Relaxed structures from a DFT study of an adlayer of CH2CHCH2 on Si-terminated IrSi(011) (axes b < a < c)

They can include metastable forms and reference structures, such as a clean host or a free molecule. Learned potentials proposed many of the starting structures, and made any amorphous part.

A slab (C21H35Ir48Si48), relaxed in rev-vdW-DF2 with the first 48 atoms held:
152
Lattice="13.176 0 0 -5.5698 11.9409 0 0 0 25" pbc="T T F"
Si 6.923 2.416 6
Si -0.296 2.818 6
Si 2.237 5.401 6
Si 8.194 5.803 6
Si -2.449 8.386 6
Si 3.507 8.788 6
Si 6.04 11.371 6
Si -1.179 11.774 6
Ir 0.398 0.6 6.788
Ir 4.62 2.107 6.788
Ir 8.888 3.585 6.788
Ir -0.066 5.092 6.788
Ir 4.201 6.571 6.788
Ir 8.423 8.078 6.788
Ir -0.485 9.556 6.788
Ir 3.737 11.063 6.788
Ir 6.696 0.194 7.05
Ir 10.963 1.672 7.05
Ir 2.009 3.179 7.05
Ir 6.277 4.657 7.05
Ir -2.677 6.164 7.05
Ir 1.59 7.643 7.05
Ir 5.812 9.15 7.05
Ir -3.096 10.628 7.05
Si 2.703 0.961 7.837
Si 8.66 1.364 7.837
Si 11.193 3.947 7.837
Si 3.973 4.349 7.837
Si 6.506 6.932 7.837
Si -0.713 7.334 7.837
Si 1.82 9.917 7.837
Si 7.777 10.319 7.837
Si 12.434 0.724 8.916
Si 5.215 1.126 8.916
Si 7.747 3.709 8.916
Si 0.528 4.111 8.916
Si 3.061 6.694 8.916
Si 9.018 7.096 8.916
Si -1.625 9.68 8.916
Si 4.331 10.082 8.916
Ir 10.131 0.415 9.704
Ir 1.222 1.894 9.704
Ir 5.444 3.401 9.704
Ir 9.712 4.879 9.704
Ir 0.758 6.386 9.704
Ir 5.025 7.864 9.704
Ir -3.929 9.371 9.704
Ir 0.339 10.849 9.704
Ir 7.541 1.52 9.938
Ir 2.835 4.501 9.945
Ir 7.101 5.924 9.901
Ir -1.852 7.484 9.897
Ir 2.41 8.903 9.892
Ir -2.241 11.93 9.922
Ir -1.354 3 10.004
Ir 6.639 10.477 9.994
Si 2.616 11.206 10.629
Si -4.547 11.625 10.634
Si 3.471 2.296 10.678
Si 9.539 2.629 10.717
Si -1.173 5.287 10.672
Si 4.833 5.62 10.691
Si 7.272 8.241 10.666
Si 0.104 8.611 10.768
Si 5.978 2.284 11.822
Si 8.555 4.893 11.831
Si 1.298 5.351 11.842
Si 0.051 1.938 11.885
Si 3.818 7.844 11.896
Si -3.341 8.296 11.864
Si -0.87 10.812 11.881
Si 5.094 11.303 11.88
Ir -3.264 10.634 12.349
Ir 6.735 0.055 12.375
Ir -2.591 6.069 12.408
Ir 1.458 7.693 12.507
Ir 4.038 1.019 12.6
Ir 10.892 1.663 12.608
Ir 2.039 3.099 12.604
Ir 6.253 4.602 12.594
Ir 7.894 7.09 12.559
Ir 5.839 9.047 12.599
Ir 3.191 10.066 12.582
Ir 8.193 2.636 12.704
Ir 3.504 5.554 12.731
Ir 7.314 11.628 12.741
Ir -0.566 4.112 12.77
Ir -1.161 8.697 12.906
Si 8.891 0.388 13.506
Si 1.796 0.801 13.528
Si 4.356 3.353 13.479
Si 10.307 3.9 13.507
Si 5.533 6.78 13.474
Si 8.114 9.379 13.486
Si -0.397 6.463 13.583
Si 0.97 9.869 13.637
C 7.057 4.566 14.631
C 11.057 1.124 14.741
C 8.088 3.487 14.721
C 0.343 3.837 14.74
C 1.825 3.914 14.657
C 12.251 0.235 14.764
C 4.025 1.123 14.81
C 2.572 5.212 14.752
H 7.517 5.544 14.832
H -2.884 7.259 14.886
C 6.032 8.849 14.861
H 4.729 0.313 15.047
H 0.035 2.816 15.005
H 1.952 6.095 14.954
H -2.804 9.676 14.988
C -1.918 7.734 15.087
C -1.87 9.121 15.076
C 9.731 0.497 15.209
C 4.588 2.493 15.173
H 7.719 2.591 15.245
C 9.46 3.95 15.211
C 5.474 7.475 15.224
H 5.4 9.671 15.216
H 6.449 11.202 15.198
H -0.095 0.685 15.324
C 2.593 0.784 15.268
H 11.266 2.068 15.254
H 5.674 2.395 15.324
H 2.291 3.156 15.288
H 6.224 4.425 15.334
C 7.514 9.042 15.255
C -0.8 6.806 15.435
H -0.091 4.543 15.458
H 3.388 5.17 15.489
H 4.412 7.52 15.511
H 3.262 9.174 15.507
C 1.317 10.175 15.536
H 1.735 11.197 15.518
H -1.069 9.645 15.586
H 9.436 4.953 15.665
H 7.945 8.126 15.686
H 4.301 11.472 15.72
H -3.028 11.7 15.666
H 9.188 1.159 15.903
H 9.904 3.257 15.94
H 2.203 1.462 16.043
H -1.161 5.949 16.022
H 6.035 6.962 16.02
H 0.034 7.301 15.951
H 7.662 9.861 15.977
H 4.161 2.954 16.079
C 2.322 9.218 16.07
H 0.435 10.212 16.191
C 2.164 8.418 17.131
H 2.949 7.73 17.45
H 1.247 8.431 17.727

A slab (C21H35Ir48Si48), relaxed in rev-vdW-DF2 with the first 48 atoms held:
152
Lattice="13.176 0 0 -5.5698 11.9409 0 0 0 25" pbc="T T F"
Si 6.923 2.416 6
Si -0.296 2.818 6
Si 2.237 5.401 6
Si 8.194 5.803 6
Si -2.449 8.386 6
Si 3.507 8.788 6
Si 6.04 11.371 6
Si -1.179 11.774 6
Ir 0.398 0.6 6.788
Ir 4.62 2.107 6.788
Ir 8.888 3.585 6.788
Ir -0.066 5.092 6.788
Ir 4.201 6.571 6.788
Ir 8.423 8.078 6.788
Ir -0.485 9.556 6.788
Ir 3.737 11.063 6.788
Ir 6.696 0.194 7.05
Ir 10.963 1.672 7.05
Ir 2.009 3.179 7.05
Ir 6.277 4.657 7.05
Ir -2.677 6.164 7.05
Ir 1.59 7.643 7.05
Ir 5.812 9.15 7.05
Ir -3.096 10.628 7.05
Si 2.703 0.961 7.837
Si 8.66 1.364 7.837
Si 11.193 3.947 7.837
Si 3.973 4.349 7.837
Si 6.506 6.932 7.837
Si -0.713 7.334 7.837
Si 1.82 9.917 7.837
Si 7.777 10.319 7.837
Si 12.434 0.724 8.916
Si 5.215 1.126 8.916
Si 7.747 3.709 8.916
Si 0.528 4.111 8.916
Si 3.061 6.694 8.916
Si 9.018 7.096 8.916
Si -1.625 9.68 8.916
Si 4.331 10.082 8.916
Ir 10.131 0.415 9.704
Ir 1.222 1.894 9.704
Ir 5.444 3.401 9.704
Ir 9.712 4.879 9.704
Ir 0.758 6.386 9.704
Ir 5.025 7.864 9.704
Ir -3.929 9.371 9.704
Ir 0.339 10.849 9.704
Ir 7.54 1.521 9.938
Ir 2.835 4.502 9.945
Ir 7.1 5.923 9.902
Ir -1.85 7.486 9.897
Ir 2.408 8.9 9.895
Ir -2.241 11.929 9.924
Ir -1.355 2.997 10.001
Ir 6.64 10.477 9.993
Si 2.613 11.207 10.626
Si -4.544 11.623 10.636
Si 3.472 2.295 10.678
Si 9.536 2.631 10.714
Si -1.17 5.286 10.664
Si 4.832 5.62 10.691
Si 7.274 8.241 10.666
Si 0.107 8.607 10.778
Si 5.975 2.285 11.824
Si 8.544 4.893 11.829
Si 1.292 5.351 11.842
Si 0.051 1.933 11.881
Si 3.814 7.843 11.894
Si -3.342 8.296 11.867
Si -0.87 10.811 11.881
Si 5.093 11.302 11.876
Ir 6.735 0.056 12.379
Ir -2.6 6.066 12.387
Ir -3.263 10.63 12.357
Ir 1.457 7.686 12.529
Ir 4.035 1.019 12.603
Ir 10.89 1.663 12.599
Ir 2.036 3.099 12.602
Ir 6.247 4.604 12.6
Ir 7.888 7.092 12.562
Ir 5.838 9.05 12.591
Ir 3.193 10.064 12.573
Ir 8.189 2.638 12.704
Ir 3.498 5.555 12.73
Ir 7.312 11.627 12.737
Ir -0.573 4.105 12.757
Ir -1.156 8.696 12.911
Si 8.892 0.391 13.5
Si 1.794 0.8 13.528
Si 4.351 3.353 13.48
Si 10.301 3.902 13.499
Si 5.525 6.787 13.477
Si 8.118 9.38 13.496
Si -0.43 6.453 13.582
Si 0.979 9.873 13.635
C 7.048 4.567 14.637
C 11.062 1.134 14.732
C 8.083 3.49 14.72
C 0.337 3.85 14.732
C 1.821 3.92 14.65
C 2.565 5.22 14.748
C 12.262 0.251 14.759
C 4.011 1.128 14.813
H 7.504 5.546 14.845
H -2.977 7.402 14.843
C 6.01 8.873 14.85
H 1.933 6.096 14.944
H 4.711 0.314 15.049
H 0.025 2.832 15.003
H -2.583 9.807 15.038
C -1.966 7.755 15.067
C -1.737 9.124 15.113
C 9.742 0.498 15.201
H 11.264 2.079 15.244
C 4.581 2.494 15.175
H 7.719 2.592 15.244
C 9.456 3.956 15.204
C 5.426 7.511 15.217
H 5.382 9.704 15.192
H 6.47 11.221 15.204
H -0.085 0.712 15.312
C 2.578 0.796 15.271
H 5.666 2.392 15.325
H 2.284 3.165 15.286
H 6.215 4.418 15.338
C 7.49 9.046 15.257
H -0.089 4.562 15.447
C -0.953 6.709 15.413
H 2.197 10.863 15.439
H 3.377 5.183 15.49
H 4.356 7.586 15.468
C 1.327 10.19 15.523
H 9.431 4.962 15.653
H 7.905 8.122 15.686
H -0.872 9.494 15.655
H 4.325 11.473 15.708
H -3.048 11.716 15.681
H 9.196 1.152 15.9
H 9.901 3.268 15.937
H -1.433 5.826 15.857
H 2.491 8.374 15.918
H 2.187 1.483 16.038
H 5.951 7.005 16.042
H 7.643 9.858 15.986
H 0.531 10.787 16.001
H 4.155 2.958 16.081
H -0.157 7.089 16.066
C 1.712 9.014 16.349
C 1.198 8.687 17.541
H 0.414 9.288 18.011
H 1.542 7.808 18.087

A slab (C21H35Ir48Si48), relaxed in rev-vdW-DF2 with the first 48 atoms held:
152
Lattice="13.176 0 0 -5.5698 11.9409 0 0 0 25" pbc="T T F"
Si 6.923 2.416 6
Si -0.296 2.818 6
Si 2.237 5.401 6
Si 8.194 5.803 6
Si -2.449 8.386 6
Si 3.507 8.788 6
Si 6.04 11.371 6
Si -1.179 11.774 6
Ir 0.398 0.6 6.788
Ir 4.62 2.107 6.788
Ir 8.888 3.585 6.788
Ir -0.066 5.092 6.788
Ir 4.201 6.571 6.788
Ir 8.423 8.078 6.788
Ir -0.485 9.556 6.788
Ir 3.737 11.063 6.788
Ir 6.696 0.194 7.05
Ir 10.963 1.672 7.05
Ir 2.009 3.179 7.05
Ir 6.277 4.657 7.05
Ir -2.677 6.164 7.05
Ir 1.59 7.643 7.05
Ir 5.812 9.15 7.05
Ir -3.096 10.628 7.05
Si 2.703 0.961 7.837
Si 8.66 1.364 7.837
Si 11.193 3.947 7.837
Si 3.973 4.349 7.837
Si 6.506 6.932 7.837
Si -0.713 7.334 7.837
Si 1.82 9.917 7.837
Si 7.777 10.319 7.837
Si 12.434 0.724 8.916
Si 5.215 1.126 8.916
Si 7.747 3.709 8.916
Si 0.528 4.111 8.916
Si 3.061 6.694 8.916
Si 9.018 7.096 8.916
Si -1.625 9.68 8.916
Si 4.331 10.082 8.916
Ir 10.131 0.415 9.704
Ir 1.222 1.894 9.704
Ir 5.444 3.401 9.704
Ir 9.712 4.879 9.704
Ir 0.758 6.386 9.704
Ir 5.025 7.864 9.704
Ir -3.929 9.371 9.704
Ir 0.339 10.849 9.704
Ir 7.54 1.52 9.936
Ir 2.832 4.504 9.943
Ir 7.1 5.925 9.904
Ir -1.87 7.469 9.876
Ir 2.422 8.908 9.882
Ir -2.24 11.936 9.934
Ir -1.355 2.999 10.004
Ir 6.64 10.48 9.999
Si 2.62 11.204 10.648
Si 3.467 2.304 10.68
Si 9.536 2.629 10.724
Si -1.167 5.285 10.672
Si 4.83 5.623 10.695
Si 7.263 8.245 10.674
Si 0.143 8.59 10.686
Si -4.54 11.618 10.657
Si 5.978 2.302 11.828
Si 8.539 4.898 11.837
Si 0.047 1.941 11.886
Si 1.277 5.359 11.865
Si 3.814 7.859 11.904
Si -3.393 8.293 11.869
Si -0.854 10.858 11.877
Si 5.08 11.302 11.888
Ir 6.742 0.08 12.387
Ir -2.608 6.082 12.382
Ir -3.235 10.623 12.383
Ir 1.458 7.681 12.488
Ir 4.037 1.042 12.609
Ir 10.889 1.663 12.608
Ir 2.029 3.104 12.608
Ir 6.248 4.611 12.611
Ir 7.862 7.092 12.575
Ir -1.15 8.676 12.629
Ir 5.829 9.062 12.605
Ir 3.169 10.078 12.619
Ir 8.193 2.642 12.715
Ir 3.498 5.556 12.727
Ir 7.312 11.625 12.741
Ir -0.575 4.121 12.77
Si 8.889 0.392 13.536
Si 1.795 0.8 13.526
Si 4.351 3.364 13.493
Si 10.301 3.917 13.508
Si 5.508 6.795 13.489
Si 8.128 9.384 13.517
Si -0.515 6.54 13.609
Si 0.872 9.822 13.577
C 7.051 4.579 14.649
C 11.068 1.141 14.745
C 8.087 3.503 14.732
C 0.339 3.865 14.739
C 1.821 3.925 14.656
C 2.566 5.223 14.749
C 12.266 0.255 14.768
C 4.019 1.137 14.82
H 7.505 5.559 14.855
H 1.94 6.107 14.933
C 5.997 8.879 14.858
H 4.728 0.33 15.045
H 0.019 2.848 15.008
H -2.917 7.6 15.03
C 9.745 0.519 15.228
H 11.278 2.091 15.246
C 4.571 2.507 15.19
C 9.46 3.971 15.214
C 5.395 7.525 15.225
H 5.381 9.719 15.201
H 6.474 11.225 15.213
H -0.079 0.715 15.318
C 2.593 0.768 15.265
H 7.722 2.605 15.255
H 2.279 3.166 15.293
H 6.219 4.429 15.35
C 7.478 9.037 15.266
H 5.655 2.414 15.355
H -0.073 4.572 15.465
H 3.377 5.193 15.491
C -0.957 6.715 15.496
H 4.32 7.607 15.453
C 0.939 10.069 15.489
H 3.07 9.554 15.629
H 1.078 11.16 15.605
H -3.009 11.667 15.62
H 9.438 4.978 15.657
C -2.064 7.701 15.713
H 7.887 8.107 15.689
H 4.318 11.501 15.748
H -1.343 5.727 15.801
H 9.207 1.187 15.918
H 9.906 3.283 15.946
H -0.017 9.789 15.951
H 7.635 9.843 16.002
H 2.191 1.421 16.056
H 4.131 2.968 16.091
H -0.078 6.94 16.12
H 5.905 7.017 16.058
C 2.095 9.34 16.086
C -2.128 8.622 16.683
H -2.999 9.272 16.784
C 2.044 8.457 17.09
H -1.329 8.753 17.416
H 2.945 7.962 17.457
H 1.107 8.21 17.594

A slab (C21H35Ir48Si48), relaxed in rev-vdW-DF2 with the first 48 atoms held:
152
Lattice="13.176 0 0 -5.5698 11.9409 0 0 0 25" pbc="T T F"
Si 6.923 2.416 6
Si -0.296 2.818 6
Si 2.237 5.401 6
Si 8.194 5.803 6
Si -2.449 8.386 6
Si 3.507 8.788 6
Si 6.04 11.371 6
Si -1.179 11.774 6
Ir 0.398 0.6 6.788
Ir 4.62 2.107 6.788
Ir 8.888 3.585 6.788
Ir -0.066 5.092 6.788
Ir 4.201 6.571 6.788
Ir 8.423 8.078 6.788
Ir -0.485 9.556 6.788
Ir 3.737 11.063 6.788
Ir 6.696 0.194 7.05
Ir 10.963 1.672 7.05
Ir 2.009 3.179 7.05
Ir 6.277 4.657 7.05
Ir -2.677 6.164 7.05
Ir 1.59 7.643 7.05
Ir 5.812 9.15 7.05
Ir -3.096 10.628 7.05
Si 2.703 0.961 7.837
Si 8.66 1.364 7.837
Si 11.193 3.947 7.837
Si 3.973 4.349 7.837
Si 6.506 6.932 7.837
Si -0.713 7.334 7.837
Si 1.82 9.917 7.837
Si 7.777 10.319 7.837
Si 12.434 0.724 8.916
Si 5.215 1.126 8.916
Si 7.747 3.709 8.916
Si 0.528 4.111 8.916
Si 3.061 6.694 8.916
Si 9.018 7.096 8.916
Si -1.625 9.68 8.916
Si 4.331 10.082 8.916
Ir 10.131 0.415 9.704
Ir 1.222 1.894 9.704
Ir 5.444 3.401 9.704
Ir 9.712 4.879 9.704
Ir 0.758 6.386 9.704
Ir 5.025 7.864 9.704
Ir -3.929 9.371 9.704
Ir 0.339 10.849 9.704
Ir 7.542 1.537 9.943
Ir 2.832 4.495 9.943
Ir 7.095 5.931 9.927
Ir -1.868 7.47 9.914
Ir 2.427 8.917 9.943
Ir -2.273 11.901 9.9
Ir -1.357 2.987 9.987
Ir 6.635 10.468 9.962
Si 3.463 2.283 10.643
Si 2.612 11.216 10.648
Si 9.548 2.641 10.683
Si -1.181 5.287 10.678
Si 4.819 5.618 10.746
Si 7.283 8.231 10.686
Si 0.155 8.584 10.681
Si -4.547 11.605 10.672
Si 5.963 2.36 11.805
Si -0.898 10.925 11.804
Si 0.007 1.895 11.859
Si 8.521 4.905 11.864
Si 1.298 5.38 11.862
Si 3.819 7.813 11.913
Si -3.409 8.318 11.865
Si 5.011 11.211 11.877
Ir 6.7 0.126 12.333
Ir -2.647 6.108 12.494
Ir 5.819 9.002 12.466
Ir -3.185 10.629 12.482
Ir 4.048 1.173 12.569
Ir 10.85 1.594 12.556
Ir 1.968 3.066 12.625
Ir 6.233 4.635 12.594
Ir 7.857 7.112 12.648
Ir -1.111 8.693 12.609
Ir 8.178 2.602 12.686
Ir -0.608 4.08 12.703
Ir 1.524 7.66 12.709
Ir 3.063 10.01 12.672
Ir 7.264 11.561 12.695
Ir 3.507 5.539 12.794
Si 8.856 0.367 13.504
Si 1.754 0.821 13.483
Si 4.319 3.368 13.52
Si 10.254 3.836 13.487
Si -0.428 6.47 13.513
Si 8.04 9.381 13.54
Si 0.703 10.013 13.514
Si 5.548 6.821 13.635
C 12.164 0.108 14.735
C 11.018 1.064 14.706
C 7.513 2.864 14.725
C 0.209 3.735 14.725
C 1.7 3.696 14.674
C 6.461 3.914 14.736
C -2.665 6.116 14.719
C -3.129 10.632 14.713
C 2.407 5.004 14.752
H 1.686 5.817 14.81
C 2.212 8.012 14.761
H 3.074 7.36 14.875
C 2.528 9.443 14.902
H -2.126 10.249 14.945
H 7.091 1.881 14.974
H -0.198 2.743 14.962
H 9.688 6.803 14.956
H 6.292 11.058 15.105
C 2.281 0.149 15.182
C 9.675 0.508 15.205
H 11.266 2.008 15.206
C 5.106 3.392 15.235
C 10.155 4.695 15.183
H 6.793 4.828 15.234
C -1.308 6.653 15.195
C -4.221 9.671 15.194
H -0.183 0.487 15.34
H 2.138 2.92 15.326
C 1.281 10.201 15.311
H 3.266 0.592 15.414
H 8.349 3.08 15.393
H -0.173 4.471 15.441
H -1.364 7.738 15.401
H 1.396 7.694 15.431
H 3.487 9.7 15.37
H 1.436 11.263 15.541
H 9.146 4.707 15.618
H 3.118 5.086 15.58
C 5.469 7.02 15.566
H -3.78 8.73 15.56
H 5.19 2.412 15.727
H 4.874 7.941 15.696
H 4.225 11.503 15.752
H 9.164 1.219 15.869
H 4.625 4.087 15.934
H 10.844 4.297 15.947
H 4.896 6.189 16.004
H 7.335 8.09 15.974
H 8.335 10.091 16.003
H 1.64 0.256 16.072
H -0.927 6.157 16.103
H 0.718 9.707 16.119
C 6.78 7.191 16.247
C 7.319 6.365 17.153
H 6.805 5.46 17.488
H 8.291 6.575 17.602

A slab (C24H40Ir48Si48), relaxed in rev-vdW-DF2 with the first 48 atoms held:
160
Lattice="13.176 0 0 -5.5698 11.9409 0 0 0 25" pbc="T T F"
Si 6.923 2.416 6
Si -0.296 2.818 6
Si 2.237 5.401 6
Si 8.194 5.803 6
Si -2.449 8.386 6
Si 3.507 8.788 6
Si 6.04 11.371 6
Si -1.179 11.774 6
Ir 0.398 0.6 6.788
Ir 4.62 2.107 6.788
Ir 8.888 3.585 6.788
Ir -0.066 5.092 6.788
Ir 4.201 6.571 6.788
Ir 8.423 8.078 6.788
Ir -0.485 9.556 6.788
Ir 3.737 11.063 6.788
Ir 6.696 0.194 7.05
Ir 10.963 1.672 7.05
Ir 2.009 3.179 7.05
Ir 6.277 4.657 7.05
Ir -2.677 6.164 7.05
Ir 1.59 7.643 7.05
Ir 5.812 9.15 7.05
Ir -3.096 10.628 7.05
Si 2.703 0.961 7.837
Si 8.66 1.364 7.837
Si 11.193 3.947 7.837
Si 3.973 4.349 7.837
Si 6.506 6.932 7.837
Si -0.713 7.334 7.837
Si 1.82 9.917 7.837
Si 7.777 10.319 7.837
Si 12.434 0.724 8.916
Si 5.215 1.126 8.916
Si 7.747 3.709 8.916
Si 0.528 4.111 8.916
Si 3.061 6.694 8.916
Si 9.018 7.096 8.916
Si -1.625 9.68 8.916
Si 4.331 10.082 8.916
Ir 10.131 0.415 9.704
Ir 1.222 1.894 9.704
Ir 5.444 3.401 9.704
Ir 9.712 4.879 9.704
Ir 0.758 6.386 9.704
Ir 5.025 7.864 9.704
Ir -3.929 9.371 9.704
Ir 0.339 10.849 9.704
Ir 7.541 1.545 9.945
Ir -1.366 2.969 9.891
Ir 2.823 4.487 9.881
Ir 7.101 5.934 9.933
Ir -1.865 7.473 9.886
Ir 2.429 8.924 9.876
Ir 6.619 10.459 9.86
Ir -2.261 11.908 9.875
Si 3.492 2.271 10.676
Si 9.548 2.643 10.73
Si -1.172 5.257 10.702
Si 4.81 5.622 10.725
Si 7.297 8.251 10.663
Si 0.147 8.601 10.688
Si 2.615 11.227 10.675
Si -4.57 11.603 10.691
Si 0.098 2.022 11.945
Si 5.994 2.464 11.907
Si 8.583 5.001 11.873
Si 1.387 5.449 11.941
Si 3.897 8.005 11.91
Si -3.349 8.414 11.924
Si -0.789 10.978 11.92
Si 5.128 11.422 11.928
Ir 6.793 0.21 12.444
Ir 5.927 9.2 12.421
Ir -3.138 10.746 12.435
Ir 10.923 1.806 12.521
Ir 2.123 3.202 12.454
Ir -2.569 6.179 12.462
Ir 1.56 7.77 12.49
Ir 7.902 7.211 12.64
Ir 4.107 1.233 12.659
Ir -0.523 4.244 12.702
Ir 6.305 4.73 12.732
Ir 3.659 5.758 12.729
Ir -1.076 8.728 12.651
Ir 3.216 10.199 12.662
Ir 7.407 11.719 12.692
Ir 8.229 2.736 12.754
Si 10.394 3.962 13.526
Si 9.033 0.537 13.613
Si 1.811 0.928 13.58
Si 4.287 3.501 13.639
Si -0.343 6.54 13.602
Si 5.571 7.022 13.592
Si 8.129 9.502 13.569
Si 0.904 9.906 13.591
C 7.181 4.664 14.724
C 8.202 3.583 14.777
H 7.625 5.647 14.941
C 9.595 3.984 15.237
H 4.492 8.383 15.234
H 7.813 2.674 15.265
H -1.464 10.875 15.32
H 6.359 4.473 15.42
H 9.667 7.503 15.362
C 5.295 7.64 15.4
C 8.548 9.393 15.45
C 9.093 0.189 15.507
C 1.735 0.987 15.491
C 4.263 3.311 15.546
C -0.377 6.709 15.506
H -3.742 10.046 15.528
C 0.641 10.24 15.47
H 3.536 11.022 15.522
H 4.905 1.197 15.606
H 1.083 11.239 15.61
H 1.052 3.095 15.652
H 3.187 3.166 15.743
H 9.63 4.96 15.745
H -1.348 7.221 15.66
H 6.21 8.195 15.651
H 2.787 1.058 15.819
H 0.394 7.44 15.795
H 1.361 0.019 15.851
H 8.117 0.497 15.919
H 10.054 3.215 15.875
C -0.778 10.275 15.933
H 11.214 0.576 16.008
H 4.52 4.261 16.033
H -0.867 4.616 16.049
C 8.911 8.037 15.953
H 7.741 9.852 16.047
C 0.924 2.092 16.077
C 5.045 2.167 16.101
H 1.246 9.535 16.067
C 10.189 0.696 16.377
C -0.298 5.497 16.371
C 4.918 6.713 16.494
H 2.843 7.135 16.538
H 5.732 6.127 16.938
C 3.675 6.567 16.965
C -1.247 9.666 17.027
C 0.058 1.917 17.079
C 5.886 2.229 17.14
C 8.414 7.456 17.051
H -2.291 9.752 17.331
H 8.75 6.469 17.376
H -0.099 0.933 17.53
H 6.391 1.336 17.512
H -0.525 2.743 17.483
C 0.398 5.45 17.511
C 9.973 1.254 17.573
H 6.08 3.166 17.671
H 7.664 7.951 17.673
H -0.601 9.055 17.663
H 3.439 5.869 17.768
H 0.961 6.317 17.863
H 8.959 1.392 17.957
H 0.433 4.558 18.136
H 10.789 1.591 18.212

A slab (C24H40Ir48Si48), relaxed in rev-vdW-DF2 with the first 48 atoms held:
160
Lattice="13.176 0 0 -5.5698 11.9409 0 0 0 25" pbc="T T F"
Si 6.923 2.416 6
Si -0.296 2.818 6
Si 2.237 5.401 6
Si 8.194 5.803 6
Si -2.449 8.386 6
Si 3.507 8.788 6
Si 6.04 11.371 6
Si -1.179 11.774 6
Ir 0.398 0.6 6.788
Ir 4.62 2.107 6.788
Ir 8.888 3.585 6.788
Ir -0.066 5.092 6.788
Ir 4.201 6.571 6.788
Ir 8.423 8.078 6.788
Ir -0.485 9.556 6.788
Ir 3.737 11.063 6.788
Ir 6.696 0.194 7.05
Ir 10.963 1.672 7.05
Ir 2.009 3.179 7.05
Ir 6.277 4.657 7.05
Ir -2.677 6.164 7.05
Ir 1.59 7.643 7.05
Ir 5.812 9.15 7.05
Ir -3.096 10.628 7.05
Si 2.703 0.961 7.837
Si 8.66 1.364 7.837
Si 11.193 3.947 7.837
Si 3.973 4.349 7.837
Si 6.506 6.932 7.837
Si -0.713 7.334 7.837
Si 1.82 9.917 7.837
Si 7.777 10.319 7.837
Si 12.434 0.724 8.916
Si 5.215 1.126 8.916
Si 7.747 3.709 8.916
Si 0.528 4.111 8.916
Si 3.061 6.694 8.916
Si 9.018 7.096 8.916
Si -1.625 9.68 8.916
Si 4.331 10.082 8.916
Ir 10.131 0.415 9.704
Ir 1.222 1.894 9.704
Ir 5.444 3.401 9.704
Ir 9.712 4.879 9.704
Ir 0.758 6.386 9.704
Ir 5.025 7.864 9.704
Ir -3.929 9.371 9.704
Ir 0.339 10.849 9.704
Ir -1.365 2.965 9.874
Ir 2.821 4.48 9.88
Ir 7.106 5.941 9.931
Ir -1.864 7.476 9.885
Ir 2.43 8.927 9.877
Ir 6.619 10.457 9.868
Ir -2.257 11.914 9.883
Ir 7.536 1.538 9.95
Si 3.499 2.26 10.704
Si 9.537 2.651 10.704
Si -1.181 5.262 10.688
Si 4.816 5.622 10.701
Si 7.297 8.252 10.682
Si 0.137 8.611 10.694
Si 2.605 11.231 10.687
Si -4.554 11.594 10.692
Si 0.111 2.015 11.927
Si 5.995 2.44 11.913
Si 8.582 4.995 11.869
Si 1.371 5.447 11.931
Si 3.906 8.01 11.904
Si -3.349 8.423 11.932
Si -0.791 10.992 11.946
Si 5.14 11.41 11.915
Ir 6.796 0.191 12.493
Ir 10.932 1.805 12.454
Ir 2.119 3.213 12.458
Ir -2.577 6.176 12.459
Ir 1.56 7.767 12.466
Ir 5.935 9.196 12.454
Ir -3.133 10.755 12.467
Ir 4.102 1.253 12.724
Ir 8.238 2.713 12.741
Ir -0.532 4.226 12.666
Ir 6.304 4.715 12.699
Ir 3.651 5.759 12.685
Ir 7.907 7.209 12.663
Ir -1.078 8.733 12.675
Ir 3.229 10.195 12.663
Ir 7.414 11.718 12.678
Si 10.393 3.944 13.511
Si 9.048 0.516 13.607
Si 1.789 0.957 13.599
Si 4.285 3.542 13.641
Si -0.362 6.536 13.575
Si 5.563 7 13.588
Si 8.145 9.507 13.594
Si 0.921 9.885 13.597
C 7.223 4.67 14.672
C 8.199 3.549 14.753
H 7.735 5.633 14.827
H 7.764 2.666 15.249
C 9.595 3.928 15.235
H -2.697 8.471 15.187
C 9.747 0.369 15.408
H 10.48 1.193 15.429
H 6.422 4.568 15.409
C 5.159 7.445 15.43
H 5.169 8.553 15.359
H 4.767 11.375 15.384
C 1.599 1.113 15.509
H 1.195 4.737 15.513
C -0.316 6.322 15.485
C 8.52 9.438 15.481
C 0.906 9.918 15.506
C 4.165 3.661 15.559
H 4.112 7.155 15.624
H 3.071 3.673 15.709
H -1.173 5.65 15.676
H -4.321 10.458 15.727
H 12.771 0.229 15.797
H 2.128 2.013 15.846
H 9.623 4.894 15.763
C -3.576 8.471 15.848
H 1.969 10.058 15.777
H 5.967 0.076 15.863
H 2.164 0.245 15.896
H 10.053 3.155 15.867
H 4.535 4.642 15.893
H 0.599 8.922 15.856
C 0.199 1.118 16.016
H 4.429 1.542 16.049
C 0.943 5.7 15.976
H -0.523 7.28 15.986
H 7.595 9.255 16.053
C 0.079 10.997 16.104
C 4.779 2.542 16.324
H 7.139 7.126 16.341
C 6.068 7.012 16.527
C 8.879 0.409 16.615
H 8.236 1.288 16.739
C -0.355 2.12 16.71
C 1.763 6.216 16.898
C 9.595 7.655 16.91
C -0.991 10.806 16.885
H 0.203 3.026 16.957
H 11.798 2.051 17.086
H -2.734 7 17.122
H -1.343 9.805 17.146
H 2.66 5.681 17.212
C 5.7 2.661 17.288
H -1.546 11.645 17.31
H 1.558 7.174 17.383
H 3.912 10.511 17.49
H 6.082 3.637 17.6
H 8.769 7.637 17.624
C 3.283 11.404 17.56
C 5.684 6.519 17.71
H 6.085 1.782 17.809
H 4.632 6.384 17.97
H 2.63 11.482 18.431
H 6.418 6.242 18.471
